Relaxed structures: Fm-3m ZrN(100) on P63/mmc Mg(0001)

5 cells of ZrN(100) on 6 of Mg(0001), with [011] along [11-20]; the film is strained by +0.8% and −3.0% in the plane and +0.5% along its normal. The learned potential PET-MAD placed the film on the substrate, for up to three pairs of terminations. DFT then relaxed up to 6 Å on each side of the interface, with the rest of the substrate held and the rest of the film rigid, and the same atoms of each slab alone.

The strained slab of Fm-3m ZrN(100) alone (30 N and 30 Zr atoms), relaxed in r2SCAN+rVV10:
60
Lattice="3.1418 0 0 0 16.3251 0 0 0 25.6" pbc="T T F"
N 1.583 2.421 6.998
N 1.583 5.686 6.998
N 1.583 8.951 6.998
N 1.583 12.216 6.998
N 1.583 15.481 6.998
Zr 0.012 0.788 7.172
Zr 0.011 4.054 7.172
Zr 0.012 7.319 7.172
Zr 0.011 10.583 7.173
Zr 0.011 13.849 7.173
N 0.011 0.789 9.345
N 0.011 4.054 9.345
N 0.011 7.319 9.345
N 0.011 10.584 9.345
N 0.011 13.849 9.345
Zr 1.582 2.421 9.373
Zr 1.582 5.686 9.373
Zr 1.582 8.951 9.374
Zr 1.582 12.216 9.373
Zr 1.582 15.481 9.373
Zr 0.011 0.788 11.65
N 1.582 2.421 11.65
Zr 0.011 4.053 11.65
N 1.582 5.686 11.65
Zr 0.011 7.318 11.65
N 1.582 8.951 11.65
Zr 0.011 10.583 11.65
N 1.582 12.216 11.65
Zr 0.011 13.848 11.65
N 1.582 15.481 11.65
N 0.011 0.788 13.952
Zr 1.582 2.421 13.952
N 0.011 4.053 13.952
Zr 1.582 5.686 13.952
N 0.011 7.318 13.952
Zr 1.582 8.951 13.952
N 0.011 10.583 13.952
Zr 1.582 12.216 13.952
N 0.011 13.848 13.952
Zr 1.582 15.481 13.952
Zr 0.011 0.787 16.235
Zr 0.011 4.052 16.235
Zr 0.011 7.317 16.235
Zr 0.011 10.582 16.235
Zr 0.011 13.847 16.235
N 1.584 2.42 16.269
N 1.584 5.685 16.269
N 1.584 8.95 16.269
N 1.584 12.215 16.269
N 1.584 15.48 16.269
Zr 1.584 2.421 18.43
Zr 1.584 5.686 18.43
Zr 1.584 8.951 18.43
Zr 1.584 12.216 18.43
Zr 1.584 15.482 18.43
N 0.015 0.789 18.638
N 0.015 4.054 18.638
N 0.015 7.319 18.638
N 0.015 10.585 18.638
N 0.015 13.85 18.638
